Relaxed structures from a DFT study of F at the asymmetric 52.2° grain boundary (3 -4 0)/(2 -11 10) (Σ75) in CsCl-type NiAl

They can include metastable forms and reference structures, such as a clean host or a free molecule. Learned potentials proposed many of the starting structures, and made any amorphous part.

A form of the boundary (Al157F8Ni157), relaxed in r2SCAN:
322
Lattice="8.5913 0 0.0068 -2.8638 14.3188 -0.0117 1.4728 -5.5868 31.3656" pbc="T T T"
Al 0 0 0
Al 2.866 0 0.013
Ni -1.425 12.332 0.38
Ni 1.435 12.337 0.374
Ni 4.314 12.336 0.356
Al 0.012 10.322 0.572
Al 2.879 10.329 0.573
Al 5.741 10.323 0.567
Ni -1.42 8.288 0.81
Ni 1.437 8.311 0.821
Ni 4.298 8.296 0.828
Al 0 6.288 1.151
Al 2.843 6.291 1.159
Al 5.728 6.288 1.155
Ni 1.429 4.271 1.408
Ni 4.268 4.278 1.415
Ni 7.141 4.263 1.419
Al -0.011 2.249 1.685
Al 2.856 2.253 1.679
Al 5.7 2.253 1.656
Ni 1.431 0.292 2.103
Ni 4.315 0.282 2.136
Ni 7.131 0.276 2.139
Al 2.872 12.618 2.346
Al -0.008 12.616 2.388
Al 5.764 12.627 2.382
Ni -1.415 10.567 2.549
Ni 1.441 10.596 2.558
Ni 4.332 10.62 2.569
Al 0.02 8.569 2.807
Al 2.895 8.581 2.769
Al 5.721 8.576 2.771
Ni 4.291 6.573 3.145
Ni 1.366 6.556 3.201
Ni 7.194 6.56 3.177
Al -0.036 4.535 3.366
Al 2.834 4.537 3.406
Al 5.71 4.562 3.372
Ni 7.074 2.527 3.626
Ni 1.443 2.531 3.705
Ni 4.281 2.529 3.681
Al -0.018 0.533 4.163
Al 2.873 0.589 4.157
Ni 4.318 12.822 4.345
Al 5.706 0.51 4.378
Ni 1.429 12.849 4.358
Al 2.869 10.907 4.538
Ni -1.495 8.835 4.646
Al 0.029 10.82 4.571
Al 5.839 10.902 4.57
Ni -1.343 12.974 4.55
Ni 1.575 8.856 4.668
Ni 4.31 8.913 4.757
Al 2.852 6.835 5.047
Al 5.706 6.907 5.074
Ni 1.34 4.764 5.317
Ni 4.287 4.871 5.29
Ni 7.115 4.885 5.35
Al -0.03 6.895 5.359
Al -0.136 2.842 5.559
Al 5.648 2.948 5.639
Al 2.853 2.813 5.83
Ni 1.293 0.806 6.303
Ni 4.278 10.889 6.412
Al 3.289 -0.839 6.529
Ni 0.081 9.105 6.464
Ni 1.518 11.143 6.519
Al 5.604 12.942 6.484
Ni 5.86 -1.097 6.553
Ni -1.096 11.426 6.592
Al 2.719 9.115 6.809
Al 6.112 9.283 6.793
Ni 4.665 1.23 6.933
F 2.906 6.915 6.889
Al 7.192 0.928 7.017
F 5.551 7.275 7.027
Al 5.911 5.443 7.392
Ni 1.055 3.128 7.451
Ni 7.021 3.28 7.497
Al 2.264 5.221 7.495
Ni -0.187 5.362 7.526
Ni 4.214 3.841 7.585
Al 0.377 7.547 8.082
Al -0.209 10.198 8.443
F 3.279 8.521 8.464
Ni 5.822 10.997 8.492
Al 3.432 11.582 8.475
Al 1.591 -1.436 8.64
Ni 1.087 12.286 8.633
Ni 7.8 -0.719 8.809
Ni 3.039 0.527 8.811
Al 5.435 -0.133 8.853
Al 0.731 1.242 8.914
Al 4.648 2.382 9.29
F 5.982 7.671 9.301
Ni 6.975 1.783 9.379
Ni 2.338 3.18 9.458
Al -0.127 3.832 9.466
Ni 6.076 4.374 9.594
Al 3.769 5.138 9.687
Ni 1.311 5.889 9.699
Al 7.334 6.465 9.832
Al 2.613 7.915 10.035
Al 6.367 9.244 10.157
Ni 0.227 8.544 10.263
Al 1.641 10.615 10.43
Ni 4.051 10.102 10.479
Ni -0.752 11.256 10.524
Al 5.484 11.982 10.649
Ni 5.937 -1.72 10.728
Al 3.554 -1.044 10.783
Ni 1.214 -0.346 10.805
Al 7.434 0.233 11.078
Ni 5.07 0.866 11.153
Al 2.69 1.559 11.162
Ni 0.329 2.227 11.284
Al 6.512 2.879 11.465
Ni 4.122 3.53 11.5
Al 1.735 4.246 11.555
Ni -0.668 4.913 11.624
Al 5.542 5.575 11.747
Ni 3.149 6.269 11.761
Al 0.756 6.9 11.947
Ni 7.01 7.612 12.111
Al 4.57 8.265 12.092
Ni 2.184 8.967 12.166
Al -0.227 9.639 12.354
Ni 5.974 10.271 12.423
Al 3.576 10.99 12.59
Ni 1.182 11.652 12.626
Al 1.672 -2.006 12.701
Ni 7.885 -1.366 12.874
Al 5.511 -0.703 12.968
Ni 3.145 -0.02 12.995
Al 0.761 0.627 13.102
Ni 6.969 1.281 13.284
Al 4.578 1.954 13.338
Ni 2.187 2.625 13.374
Al -0.194 3.299 13.481
Ni 5.996 3.962 13.597
Al 3.622 4.64 13.659
Ni 1.242 5.29 13.736
Al 7.442 5.959 13.862
Ni 5.067 6.654 13.913
Al 2.672 7.303 14.001
Ni 0.283 7.978 14.12
Al 6.474 8.659 14.254
Ni 4.08 9.306 14.318
Al 1.698 9.992 14.401
Ni -0.695 10.684 14.515
Al 5.514 11.314 14.64
Ni 5.981 -2.326 14.78
Al 3.602 -1.632 14.829
Ni 1.212 -0.988 14.904
Al 7.43 -0.331 15.062
Ni 5.055 0.357 15.181
Al 2.656 1.019 15.223
Ni 0.268 1.68 15.294
Al 6.471 2.364 15.434
Ni 4.078 3.022 15.514
Al 1.705 3.679 15.584
Ni -0.683 4.356 15.68
Al 5.495 5.053 15.777
Ni 3.122 5.71 15.847
Al 0.73 6.368 15.927
Ni 6.933 7.052 16.066
Al 4.544 7.713 16.138
Ni 2.145 8.375 16.179
Al -0.23 9.063 16.298
Ni 5.988 9.72 16.457
Al 3.598 10.364 16.532
Ni 1.219 11.058 16.581
Al 1.686 -2.582 16.721
Ni 7.896 -1.952 16.846
Al 5.503 -1.26 16.96
Ni 3.12 -0.574 17.043
Al 0.727 0.073 17.106
Ni 6.917 0.754 17.241
Al 4.528 1.429 17.36
Ni 2.133 2.078 17.447
Al -0.241 2.773 17.498
Ni 5.959 3.442 17.625
Al 3.578 4.092 17.701
Ni 1.205 4.77 17.763
Al 7.394 5.433 17.879
Ni 5.014 6.107 17.986
Al 2.623 6.778 18.023
Ni 0.231 7.451 18.077
Al 6.44 8.105 18.259
Ni 4.055 8.752 18.366
Al 1.69 9.435 18.393
Ni -0.684 10.098 18.487
Ni 6.018 -2.92 18.734
Al 5.529 10.738 18.66
Al 3.624 -2.258 18.771
Ni 1.226 -1.539 18.938
Al 7.427 -0.907 19.007
Ni 5.016 -0.235 19.194
Ni 0.19 1.12 19.25
Al 2.63 0.467 19.269
Al 6.444 1.832 19.414
Ni 4.052 2.463 19.6
Al 1.659 3.157 19.614
Ni 7.869 3.819 19.737
Al 5.465 4.486 19.806
Ni 3.079 5.202 19.861
Al 0.688 5.852 19.896
Ni 6.871 6.505 20.076
Al 4.51 7.173 20.199
Ni 2.13 7.866 20.208
Al -0.234 8.499 20.283
Ni 5.987 9.078 20.556
Al 3.646 9.776 20.578
Ni 1.264 10.452 20.633
Al 1.716 -3.25 20.712
Ni 7.952 -2.524 20.837
Al 5.56 -1.883 20.93
Ni 3.149 -1.37 20.882
Ni 6.973 0.188 21.098
Al 0.833 -0.512 21.203
Al 4.587 0.817 21.325
Al -0.134 2.267 21.529
Ni 5.889 2.842 21.662
Al 3.431 3.594 21.674
Ni 1.124 4.358 21.767
Al 7.327 4.9 21.895
Ni 4.863 5.552 21.903
Ni 0.226 6.949 21.982
F 1.218 1.061 22.06
Al 2.552 6.35 22.07
Al 6.469 7.49 22.447
Ni 4.161 8.204 22.55
Al 1.765 8.865 22.508
Ni -0.6 9.451 22.552
Ni 6.114 -3.554 22.727
Al 5.609 10.168 22.721
Al 3.769 -2.85 22.886
Ni 1.378 -2.265 22.869
Al 7.409 -1.466 22.917
F 3.922 0.211 22.897
Al 6.824 1.185 23.278
Ni 7.388 3.37 23.835
Ni 2.986 4.891 23.776
Al 4.937 3.511 23.866
Ni 0.179 5.452 23.863
Ni 6.145 5.604 23.909
Al 1.29 3.289 23.969
F 1.65 1.457 24.334
Al 0.008 7.804 24.344
Ni 2.536 7.502 24.427
F 4.294 1.817 24.472
Al 1.089 -0.551 24.568
Al 4.481 -0.383 24.552
Ni 8.297 -2.694 24.769
Ni 5.683 -2.411 24.842
Al 3.912 9.571 24.831
Ni 1.341 9.829 24.807
Al 1.596 -4.21 24.877
Ni 2.923 -2.157 24.949
Ni 7.12 -0.373 24.897
Ni 5.907 7.926 25.057
Al 4.348 5.919 25.531
Al 1.552 5.784 25.722
Al 7.337 5.89 25.802
Al 7.23 1.837 26.002
Ni 0.085 3.847 26.01
Ni 5.86 3.968 26.044
Ni 2.913 3.861 26.071
Al 1.495 1.825 26.286
Al 4.349 1.897 26.314
Ni 2.891 -0.181 26.604
Ni 5.625 -0.124 26.692
Ni 8.696 -0.103 26.715
Ni 8.544 -4.242 26.81
Al 1.362 -2.17 26.791
Al 4.331 -2.175 26.823
Al 7.171 -2.088 26.789
Ni 2.882 -4.09 27.015
Ni 5.771 -4.117 27.003
Al 1.494 8.222 26.983
Al 4.327 8.143 27.204
Al 7.219 8.199 27.198
Ni 0.126 6.205 27.735
Ni 2.919 6.203 27.68
Ni 5.757 6.2 27.656
Al 1.49 4.17 27.989
Al 4.366 4.195 27.955
Al 7.236 4.197 27.995
Ni 0.006 2.172 28.184
Ni 2.909 2.159 28.216
Ni 5.835 2.176 28.159
Al 1.479 0.156 28.59
Al 4.305 0.151 28.592
Al 7.181 0.163 28.554
Ni 2.869 -1.888 28.792
Ni 5.759 -1.864 28.802
Ni 8.615 -1.835 28.812
Al 1.436 -3.895 28.978
Al 4.329 -3.886 29.015
Al 7.208 -3.884 28.973
Ni 0.069 8.456 29.222
Ni 2.885 8.45 29.224
Ni 5.769 8.44 29.258
Al 1.5 6.479 29.705
Al 4.344 6.479 29.681
Al 7.212 6.483 29.675
Ni 0.06 4.469 29.942
Ni 2.933 4.454 29.946
Ni 5.771 4.461 29.953
Al 1.472 2.444 30.206
Al 4.357 2.441 30.201
Al 7.201 2.444 30.209
Ni 2.902 0.436 30.532
Ni 5.764 0.421 30.54
Ni 8.62 0.444 30.551
Al 1.459 -1.591 30.794
Al 4.321 -1.597 30.787
Al 7.189 -1.59 30.788
Ni 2.886 -3.604 31.004
Ni 5.765 -3.605 30.987
Ni 8.626 -3.6 30.981
Al 4.334 8.732 31.348

A form of the boundary (Al155F8Ni155), relaxed in r2SCAN:
318
Lattice="8.5913 0 0.0071 -2.8638 14.3188 -0.0071 0.3439 -6.2651 31.0631" pbc="T T T"
Al 0 0 0
Al 5.711 0.003 0.002
Al 0.016 14.316 -0.002
Ni 1.428 12.305 0.237
Ni -1.427 12.33 0.269
Ni 4.28 12.327 0.259
Al -0.007 10.315 0.491
Al 2.857 10.315 0.479
Al 5.72 10.322 0.486
Ni -1.439 8.279 0.802
Ni 1.434 8.286 0.81
Ni 4.281 8.287 0.779
Al 0.009 6.287 1.168
Al 2.867 6.281 1.185
Al 5.714 6.288 1.16
Ni 1.452 4.28 1.522
Ni 4.303 4.294 1.529
Ni 7.158 4.31 1.486
Al 0 2.272 1.757
Al 2.883 2.284 1.794
Al 5.738 2.287 1.793
Ni 1.46 0.305 2.093
Ni 4.296 0.319 2.149
Ni 7.148 0.306 2.106
Al 0.001 12.61 2.278
Al 2.845 12.63 2.263
Al 5.738 12.635 2.281
Ni -1.446 10.605 2.484
Ni 1.429 10.586 2.472
Ni 4.286 10.618 2.461
Al -0.014 8.612 2.74
Al 2.883 8.573 2.727
Al 5.68 8.588 2.716
Ni 7.148 6.589 3.126
Ni 4.297 6.516 3.178
Ni 1.413 6.578 3.194
Al 0.009 4.563 3.456
Al 2.828 4.565 3.54
Al 5.823 4.57 3.514
Ni 1.424 2.52 3.788
Ni 7.202 2.542 3.829
Ni 4.33 2.638 3.849
Al 0.011 0.548 4.129
Al 2.919 0.618 4.213
Al 5.709 0.617 4.216
Ni 1.395 12.857 4.303
Ni 4.258 12.925 4.285
Al 2.857 10.911 4.446
Ni -1.337 12.921 4.367
Al -0.028 10.795 4.515
Al 5.735 10.937 4.456
Ni 1.528 8.847 4.616
Ni -1.576 8.868 4.607
Ni 4.266 8.877 4.672
Al -0.077 7.052 5.015
Al 5.687 6.902 5.147
Al 2.859 6.8 5.174
Ni 4.413 4.882 5.386
Al 0.054 2.764 5.845
Al 2.84 2.942 5.915
Al 5.875 2.914 5.944
Ni 1.427 0.804 6.16
Al 5.704 -1.187 6.308
Al 8.578 -1.177 6.284
Ni 7.183 0.773 6.299
F -0.18 5.949 6.416
Ni 1.39 11.084 6.41
Ni 4.296 11.209 6.387
Al 2.955 -1.08 6.509
F 1.329 3.823 6.548
Ni -0.045 8.984 6.507
Al 2.836 9.195 6.538
Ni -1.385 11.239 6.506
Al 5.747 9.224 6.576
F 7.407 3.742 6.718
Ni 4.381 1.056 6.759
F 2.124 6.402 6.792
Ni 4.351 3.703 7.506
Al 5.006 5.966 7.59
Al 0.566 6.929 7.786
Ni 6.604 7.759 8.126
Ni 4.141 8.465 8.305
Ni 7.241 -1.103 8.436
Ni 1.506 9.222 8.4
Al 2.972 11.158 8.422
Al 0.132 0.935 8.473
Al -0.826 9.896 8.455
Ni 5.434 10.64 8.489
Ni 0.569 11.876 8.591
Al -1.751 12.549 8.626
Al 4.86 -0.424 8.733
Ni 2.498 0.238 8.703
Ni 6.327 1.59 8.808
Al 3.953 2.136 9.106
Ni 1.6 2.847 9.278
Al -0.737 3.548 9.251
Al 3.081 4.815 9.39
Ni 5.515 4.172 9.534
Al 7.008 6.077 9.709
Ni 0.762 5.479 9.753
Ni 4.656 6.708 9.868
Al 2.295 7.499 9.851
Ni -0.183 8.067 10.004
Al 5.877 8.884 10.129
Ni 3.458 9.669 10.296
Al 1.064 10.294 10.428
Ni -1.36 10.999 10.506
Al 4.872 11.683 10.515
Ni 5.364 -2.01 10.559
Al 2.973 -1.345 10.678
Ni 0.591 -0.619 10.67
Al 6.832 -0.029 10.706
Ni 4.467 0.592 10.95
Al 2.091 1.254 11.001
Ni -0.281 1.884 11.017
Al 5.947 2.533 11.186
Ni 3.559 3.222 11.332
Al 1.191 3.856 11.449
Ni -1.184 4.512 11.538
Al 5.016 5.201 11.66
Ni 2.65 5.878 11.674
Al 0.242 6.55 11.845
Ni 6.446 7.237 11.869
Al 4.038 7.923 11.98
Ni 1.633 8.564 12.057
Al -0.784 9.263 12.181
Ni 5.4 9.986 12.283
Al 2.996 10.659 12.415
Ni 0.559 11.337 12.528
Al 1.069 -2.294 12.609
Ni 7.28 -1.636 12.676
Al 4.914 -1.017 12.78
Ni 2.548 -0.327 12.882
Al 0.167 0.324 12.934
Ni 6.388 0.949 13.021
Al 4.017 1.626 13.161
Ni 1.652 2.275 13.261
Al -0.746 2.922 13.326
Ni 5.472 3.598 13.423
Al 3.073 4.289 13.531
Ni 0.672 4.929 13.635
Al 6.885 5.626 13.716
Ni 4.49 6.306 13.791
Al 2.11 6.958 13.879
Ni -0.285 7.643 13.98
Al 5.92 8.314 14.065
Ni 3.531 8.985 14.159
Al 1.13 9.652 14.259
Ni -1.267 10.331 14.386
Al 4.936 11.008 14.477
Ni 5.397 -2.648 14.596
Al 3.019 -1.969 14.705
Ni 0.626 -1.306 14.796
Al 6.846 -0.644 14.883
Ni 4.465 0.015 15.002
Al 2.087 0.683 15.087
Ni -0.291 1.344 15.163
Al 5.919 2.009 15.249
Ni 3.542 2.686 15.353
Al 1.14 3.345 15.451
Ni -1.247 4.022 15.53
Al 4.931 4.708 15.613
Ni 2.53 5.368 15.71
Al 0.153 6.044 15.814
Ni 6.363 6.709 15.9
Al 3.984 7.371 15.976
Ni 1.607 8.039 16.061
Al -0.775 8.697 16.18
Ni 5.446 9.359 16.267
Al 3.053 10.023 16.359
Ni 0.674 10.702 16.467
Al 1.135 -2.954 16.586
Ni 7.338 -2.278 16.678
Al 4.941 -1.598 16.804
Ni 2.541 -0.931 16.904
Al 0.151 -0.26 16.998
Ni 6.356 0.411 17.083
Al 3.961 1.095 17.184
Ni 1.581 1.747 17.273
Al -0.813 2.427 17.347
Ni 5.4 3.125 17.428
Al 2.999 3.764 17.532
Ni 0.6 4.456 17.64
Al 6.817 5.131 17.737
Ni 4.419 5.779 17.802
Al 2.054 6.427 17.902
Ni -0.317 7.105 18.042
Al 5.904 7.73 18.13
Ni 3.524 8.381 18.182
Al 1.157 9.07 18.283
Ni -1.208 9.69 18.387
Ni 5.513 -3.283 18.535
Al 5.002 10.347 18.454
Al 3.076 -2.605 18.648
Ni 0.671 -1.932 18.78
Al 6.855 -1.209 18.882
Ni 4.438 -0.511 19.006
Al 2.033 0.131 19.084
Ni -0.374 0.816 19.194
Al 5.83 1.504 19.218
Ni 3.421 2.176 19.389
Al 1.055 2.853 19.403
Ni 7.255 3.542 19.525
Al 4.881 4.198 19.614
Ni 2.512 4.832 19.731
Al 0.125 5.521 19.877
Ni 6.352 6.17 20.046
Al 3.98 6.8 20.062
Ni 1.604 7.462 20.113
Al -0.761 8.083 20.357
Ni 5.481 8.673 20.393
Al 3.099 9.399 20.385
Al 1.199 -3.63 20.548
Ni 0.708 10.064 20.504
Ni 7.431 -2.945 20.557
Al 5.008 -2.24 20.635
Ni 2.614 -1.615 20.767
Al 0.195 -0.83 20.934
Ni 6.254 -0.014 21.059
Al 3.776 0.554 21.212
Ni 1.416 1.346 21.195
Ni 5.309 2.575 21.31
Al -0.937 1.977 21.354
Ni 0.557 3.882 21.53
Al 2.99 3.239 21.673
Al 6.808 4.506 21.813
Ni 4.472 5.207 21.785
Al 2.118 5.918 21.957
Ni -0.256 6.464 22.255
Al 1.212 8.477 22.33
Al 7.823 -4.496 22.437
Ni 3.573 7.815 22.36
Ni 5.503 -3.823 22.472
Al 3.1 -3.104 22.641
Ni 0.638 -2.586 22.574
Al 6.897 -1.843 22.608
Al 5.94 7.119 22.59
Ni -1.169 9.156 22.627
Ni 4.566 -1.169 22.663
Ni 1.931 -0.411 22.758
Ni -0.533 0.294 22.937
Al 5.505 1.124 23.277
Al 1.066 2.088 23.474
Ni 1.72 4.351 23.557
F 3.947 1.652 24.271
F -1.336 4.312 24.345
Ni 1.69 6.998 24.305
Al 0.324 -1.171 24.487
Al 3.235 -1.141 24.526
F 4.742 4.231 24.515
Ni 7.457 -3.186 24.557
Ni 6.116 -0.931 24.556
F 6.252 2.105 24.647
Al 3.116 9.134 24.554
Ni 1.775 -3.155 24.677
Ni 4.681 -3.03 24.654
Ni -1.112 7.281 24.764
Al -2.506 9.23 24.779
Al 0.367 9.241 24.755
Ni 4.644 7.25 24.903
Al 0.196 5.139 25.119
Al 3.232 5.112 25.148
Al 6.018 5.29 25.218
Ni 1.659 3.172 25.677
Al 0.385 1.151 25.916
Al 3.213 1.254 25.89
Al 6.149 1.002 26.048
Ni 1.805 -0.823 26.391
Ni 4.543 -0.793 26.447
Al 6.099 -2.742 26.548
Ni 7.647 -0.815 26.456
Al 0.337 -2.883 26.607
Al 3.214 -2.857 26.617
Ni 7.409 -4.868 26.696
Ni 1.813 -4.872 26.778
Ni 4.677 -4.804 26.761
Al 0.362 7.437 26.847
Al 3.153 7.436 26.85
Al 6.061 7.505 26.934
Ni 1.741 5.416 27.214
Ni -1.131 5.512 27.234
Ni 4.647 5.533 27.276
Al 0.249 3.484 27.549
Al 3.243 3.489 27.523
Al 6.062 3.491 27.607
Ni -1.076 1.464 27.937
Ni 1.775 1.537 27.885
Ni 4.658 1.475 27.869
Al 6.086 -0.558 28.323
Al 0.391 -0.534 28.347
Al 3.188 -0.519 28.336
Ni 1.786 -2.564 28.602
Ni 7.518 -2.552 28.579
Ni 4.643 -2.532 28.591
Al 0.334 -4.581 28.782
Al 3.226 -4.576 28.8
Al 6.07 -4.556 28.785
Ni 1.775 7.735 28.915
Ni -1.076 7.748 28.957
Ni 4.612 7.748 28.971
Al 0.333 5.767 29.27
Al 3.188 5.77 29.269
Al 6.071 5.782 29.306
Ni 1.768 3.76 29.534
Ni 4.62 3.774 29.541
Ni -1.087 3.744 29.577
Al 0.358 1.766 29.903
Al 3.205 1.772 29.878
Al 6.062 1.767 29.895
Ni 1.79 -0.234 30.284
Ni 4.638 -0.232 30.253
Ni 7.51 -0.226 30.261
Al 0.352 -2.268 30.577
Al 3.215 -2.261 30.584
Al 6.078 -2.262 30.572
Ni 1.792 -4.274 30.805
Ni 4.644 -4.251 30.826
Ni 7.498 -4.276 30.794
